Relaxed crystal structures

RbNa2AuO2 (Pnnm), relaxed in PBE:
{"group": "Pnnm", "cell": {"a": 5.691, "b": 10.249, "c": 4.088}, "sites": [["Rb", "2a", 0, 0, 0], ["Na", "4g", 0.4433, 0.2241, 0], ["Au", "2c", 0, 0.5, 0], ["O", "4g", 0.22, 0.6556, 0]]}

Rb2PbO3 (Cmcm), relaxed in PBE:
{"group": "Cmcm", "cell": {"a": 11.035, "b": 7.602, "c": 6.137}, "sites": [["Rb", "8g", 0.3369, 0.1432, 0.25], ["Pb", "4c", 0, 0.092, 0.25], ["O", "8e", 0.1309, 0, 0], ["O", "4c", 0, 0.3618, 0.25]]}

RbAuTe (Pmma), relaxed in PBE:
{"group": "Pmma", "cell": {"a": 8.086, "b": 5.424, "c": 5.7}, "sites": [["Rb", "2f", 0.25, 0.5, 0.756], ["Au", "2a", 0, 0, 0], ["Te", "2e", 0.25, 0, 0.2908]]}

Rb2PtAs2 (Cmmm), relaxed in PBE:
{"group": "Cmmm", "cell": {"a": 6.079, "b": 12.395, "c": 4.193}, "sites": [["Rb", "4i", 0, 0.3414, 0], ["Pt", "2a", 0, 0, 0], ["As", "4j", 0, 0.1083, 0.5]]}
